Relaxed structures: P-3m1 NiTe2(0001) on C2/c Nb2O5(100)

9 cells of NiTe2(0001) on 4 of Nb2O5(100), with [2-1-10] along [001]; the film is strained by −2.6% and −4.0% in the plane and +5.4% along its normal. The learned potential PET-MAD placed the film on the substrate, for up to three pairs of terminations. DFT then relaxed up to 6 Å on each side of the interface, with the rest of the substrate held and the rest of the film rigid, and the same atoms of each slab alone.

The interface (48 Nb, 27 Ni, 120 O and 54 Te atoms), relaxed in r2SCAN+rVV10:
249
Lattice="0 11.0894 0 -9.7361 -5.5447 0 0 0 48" pbc="T T F"
O -9.595 -0.423 6.911
O -4.726 -0.423 6.911
O -5.008 2.349 6.907
O -0.14 2.349 6.907
O -9.595 5.122 6.911
O -4.726 5.122 6.911
O -5.008 7.894 6.907
O -0.14 7.894 6.907
O -7.405 -3.42 7.693
Nb -8.659 -2.005 7.708
Nb -3.791 -2.005 7.708
O -7.199 -0.649 7.69
O -2.331 -0.649 7.69
Nb -5.954 0.767 7.709
Nb -1.086 0.767 7.709
O -7.405 2.125 7.693
O -2.537 2.125 7.693
Nb -8.659 3.539 7.708
Nb -3.791 3.539 7.708
O -7.199 4.896 7.69
O -2.331 4.896 7.69
Nb -5.954 6.312 7.709
Nb -1.086 6.312 7.709
O -2.537 7.67 7.693
O -9.223 -1.904 9.5
O -4.355 -1.904 9.5
O -5.383 0.87 9.5
O -0.515 0.87 9.5
O -9.223 3.641 9.5
O -4.355 3.641 9.5
O -5.383 6.415 9.5
O -0.515 6.415 9.5
O -7.022 -2.768 10.836
O -7.583 0.005 10.836
O -2.716 0.005 10.836
O -7.022 2.777 10.836
O -2.154 2.777 10.836
O -7.583 5.55 10.836
O -2.716 5.55 10.836
O -2.154 8.322 10.836
Nb -8.552 -1.452 11.238
Nb -3.684 -1.452 11.238
Nb -6.051 1.32 11.237
Nb -1.183 1.32 11.237
Nb -8.552 4.093 11.238
Nb -3.684 4.093 11.238
Nb -6.051 6.865 11.237
Nb -1.183 6.865 11.237
O -9.384 -3.345 12.043
O -5.22 -0.573 12.043
O -9.384 2.2 12.043
O -4.516 2.2 12.043
O -5.22 4.972 12.043
O -0.352 4.972 12.043
O -4.516 7.744 12.043
O -0.352 10.517 12.043
O -7.654 -1.63 13.135
O -6.95 1.142 13.135
O -2.082 1.142 13.135
O -7.654 3.915 13.135
O -2.786 3.915 13.135
O -6.95 6.687 13.135
O -2.082 6.687 13.135
O -2.786 9.459 13.135
Nb -8.477 -3.512 13.95
Nb -6.127 -0.739 13.95
Nb -8.477 2.033 13.95
Nb -3.609 2.033 13.95
Nb -6.127 4.805 13.95
Nb -1.259 4.805 13.95
Nb -3.609 7.578 13.95
Nb -1.259 10.35 13.95
O -9.46 -4.973 14.332
O -5.144 -2.201 14.332
O -9.46 0.571 14.332
O -4.592 0.571 14.332
O -5.144 3.344 14.332
O -0.276 3.344 14.332
O -4.592 6.116 14.332
O -0.276 8.888 14.332
O -7.788 -3.045 15.672
O -6.816 -0.272 15.672
O -1.948 -0.272 15.672
O -7.788 2.5 15.672
O -2.92 2.5 15.672
O -6.816 5.272 15.672
O -1.948 5.272 15.672
O -2.92 8.045 15.672
O -9.46 -1.116 17.011
O -4.592 -1.116 17.011
O -5.144 1.657 17.011
O -0.276 1.657 17.011
O -9.46 4.429 17.011
O -4.592 4.429 17.011
O -5.144 7.201 17.011
O -0.276 7.201 17.011
Nb -8.477 -2.578 17.393
Nb -6.127 0.195 17.393
Nb -1.259 0.195 17.393
Nb -8.477 2.967 17.393
Nb -3.609 2.967 17.393
Nb -6.127 5.74 17.393
Nb -1.259 5.739 17.393
Nb -3.609 8.512 17.393
O -6.95 -1.687 18.209
O -7.654 1.086 18.209
O -2.786 1.086 18.209
O -6.95 3.858 18.209
O -2.082 3.858 18.209
O -7.654 6.63 18.209
O -2.786 6.63 18.209
O -2.082 9.403 18.209
O -9.387 -2.749 19.305
O -5.22 0.024 19.299
O -0.354 0.036 19.308
O -9.384 2.801 19.297
O -4.516 2.803 19.297
O -5.217 5.573 19.3
O -0.353 5.573 19.298
O -4.515 8.351 19.305
Nb -8.559 -4.619 20.135
Nb -6.045 -1.849 20.125
Nb -8.557 0.918 20.106
Nb -3.687 0.918 20.1
Nb -6.05 3.693 20.108
Nb -1.184 3.689 20.106
Nb -3.688 6.466 20.109
Nb -1.176 9.239 20.108
O -7.023 -3.314 20.504
O -7.579 -0.542 20.504
O -2.718 -0.546 20.511
O -7.025 2.23 20.5
O -2.159 2.224 20.513
O -7.58 5.003 20.501
O -2.712 5.002 20.51
O -2.15 7.775 20.507
O -9.22 1.381 21.832
O -4.426 1.371 21.805
O -0.474 4.142 21.813
O -5.389 4.153 21.839
O -4.368 6.932 21.826
O -0.478 9.696 21.826
O -9.174 -4.187 21.888
O -5.411 -1.405 21.872
O -2.289 0.212 23.488
O -2.6 2.959 23.457
O -2.275 5.738 23.534
Nb -8.652 1.51 23.628
Nb -3.787 1.516 23.57
O -7.413 2.927 23.62
Nb -5.943 4.279 23.638
Nb -1.1 4.271 23.593
Nb -3.75 7.055 23.611
O -2.567 8.528 23.581
Nb -1.104 9.848 23.603
Nb -8.648 -4.041 23.71
O -7.446 -2.604 23.72
Nb -5.946 -1.266 23.684
O -7.157 0.162 23.677
O -7.167 5.702 23.692
O -9.566 -0.135 24.37
O -4.64 -0.127 24.414
O -0.255 2.638 24.387
O -5.015 2.66 24.428
O -4.626 5.406 24.362
O -5.028 8.163 24.41
O -0.192 8.18 24.389
O -9.588 5.406 24.453
Te -2.289 -0.167 27.147
Te -2.306 3.6 27.133
Te -2.356 7.247 27.136
Te -8.755 -3.843 27.216
Te -8.763 3.55 27.242
Te -5.652 -1.933 27.293
Te -8.736 -0.118 27.279
Te -5.641 1.677 27.3
Te -5.632 5.392 27.286
Ni -3.4 1.718 28.524
Ni -3.419 9.119 28.546
Ni -0.164 3.571 28.559
Ni -3.42 5.414 28.556
Ni -0.189 7.271 28.575
Ni -0.158 10.963 28.568
Ni -6.672 -0.121 28.748
Ni -6.673 3.555 28.689
Ni -6.671 7.27 28.658
Te -4.46 -0.107 29.94
Te -1.267 1.734 29.902
Te -4.473 3.564 29.922
Te -1.276 5.421 29.9
Te -4.479 7.277 29.931
Te -1.277 9.137 29.903
Te -7.786 -1.978 30.009
Te -7.803 1.741 30.004
Te -7.769 5.432 29.975
Te -8.946 -3.96 32.798
Te -5.701 -2.112 32.798
Te -8.946 -0.264 32.798
Te -2.456 -0.264 32.798
Te -5.701 1.585 32.798
Te -8.946 3.433 32.798
Te -2.456 3.433 32.798
Te -5.701 5.281 32.798
Te -2.456 7.129 32.798
Ni -6.791 -0.263 34.176
Ni -3.546 1.586 34.176
Ni -6.791 3.434 34.176
Ni -0.3 3.434 34.176
Ni -3.546 5.282 34.176
Ni -6.791 7.13 34.176
Ni -0.3 7.13 34.176
Ni -3.546 8.979 34.176
Ni -0.3 10.827 34.176
Te -7.882 -2.111 35.553
Te -4.636 -0.263 35.553
Te -7.882 1.586 35.553
Te -1.391 1.586 35.553
Te -4.636 3.434 35.553
Te -7.882 5.282 35.553
Te -1.391 5.282 35.553
Te -4.636 7.13 35.553
Te -1.391 8.979 35.553
Te -8.993 -3.963 38.391
Te -5.747 -2.115 38.391
Te -8.993 -0.267 38.391
Te -2.502 -0.266 38.391
Te -5.747 1.582 38.391
Te -8.993 3.43 38.391
Te -2.502 3.43 38.391
Te -5.747 5.278 38.391
Te -2.502 7.127 38.391
Ni -6.839 -0.267 39.749
Ni -3.594 1.581 39.749
Ni -6.839 3.43 39.749
Ni -0.349 3.43 39.749
Ni -3.594 5.278 39.749
Ni -6.839 7.126 39.749
Ni -0.349 7.126 39.749
Ni -3.594 8.974 39.749
Ni -0.349 10.823 39.749
Te -7.932 -2.114 41.156
Te -4.686 -0.266 41.156
Te -7.932 1.583 41.156
Te -1.441 1.583 41.156
Te -4.686 3.431 41.156
Te -7.932 5.279 41.156
Te -1.441 5.279 41.156
Te -4.686 7.127 41.156
Te -1.441 8.976 41.156

The strained slab of P-3m1 NiTe2(0001) alone (27 Ni and 54 Te atoms), relaxed in r2SCAN+rVV10:
81
Lattice="0 11.0894 0 -9.7361 -5.5447 0 0 0 28" pbc="T T F"
Te -8.806 -3.815 7.05
Te -5.561 -1.967 7.05
Te -8.806 -0.118 7.05
Te -2.316 -0.118 7.05
Te -5.561 1.73 7.05
Te -8.806 3.578 7.05
Te -2.316 3.578 7.05
Te -5.561 5.426 7.05
Te -2.316 7.275 7.05
Ni -6.654 -0.112 8.439
Ni -3.409 1.736 8.439
Ni -6.654 3.584 8.439
Ni -0.164 3.584 8.439
Ni -3.409 5.432 8.439
Ni -6.654 7.281 8.439
Ni -0.164 7.281 8.439
Ni -3.409 9.129 8.439
Ni -0.164 10.977 8.439
Te -7.746 -1.952 9.782
Te -4.5 -0.104 9.782
Te -7.746 1.744 9.782
Te -1.255 1.745 9.782
Te -4.5 3.593 9.782
Te -7.746 5.441 9.782
Te -1.255 5.441 9.782
Te -4.5 7.289 9.782
Te -1.255 9.137 9.782
Te -8.863 -3.823 12.624
Te -5.618 -1.974 12.624
Te -8.863 -0.126 12.624
Te -2.372 -0.126 12.624
Te -5.618 1.722 12.624
Te -8.863 3.57 12.624
Te -2.372 3.57 12.624
Te -5.618 5.419 12.624
Te -2.372 7.267 12.624
Ni -6.708 -0.125 14.003
Ni -3.463 1.723 14.003
Ni -6.708 3.571 14.003
Ni -0.217 3.571 14.003
Ni -3.463 5.42 14.003
Ni -6.708 7.268 14.003
Ni -0.217 7.268 14.003
Ni -3.463 9.116 14.003
Ni -0.217 10.964 14.003
Te -7.799 -1.973 15.38
Te -4.553 -0.125 15.38
Te -7.799 1.723 15.38
Te -1.308 1.723 15.38
Te -4.553 3.572 15.38
Te -7.799 5.42 15.38
Te -1.308 5.42 15.38
Te -4.553 7.268 15.38
Te -1.308 9.116 15.38
Te -8.91 -3.825 18.218
Te -5.664 -1.977 18.218
Te -8.91 -0.129 18.218
Te -2.419 -0.129 18.218
Te -5.664 1.719 18.218
Te -8.91 3.568 18.218
Te -2.419 3.568 18.218
Te -5.664 5.416 18.218
Te -2.419 7.264 18.218
Ni -6.756 -3.826 19.576
Ni -3.511 -1.977 19.576
Ni -6.756 -0.129 19.576
Ni -0.266 -0.129 19.576
Ni -3.511 1.719 19.576
Ni -6.756 3.567 19.576
Ni -0.266 3.567 19.576
Ni -3.511 5.416 19.576
Ni -0.266 7.264 19.576
Te -7.848 -1.976 20.983
Te -4.603 -0.128 20.983
Te -7.848 1.72 20.983
Te -1.358 1.72 20.983
Te -4.603 3.568 20.983
Te -7.848 5.417 20.983
Te -1.358 5.417 20.983
Te -4.603 7.265 20.983
Te -1.358 9.113 20.983
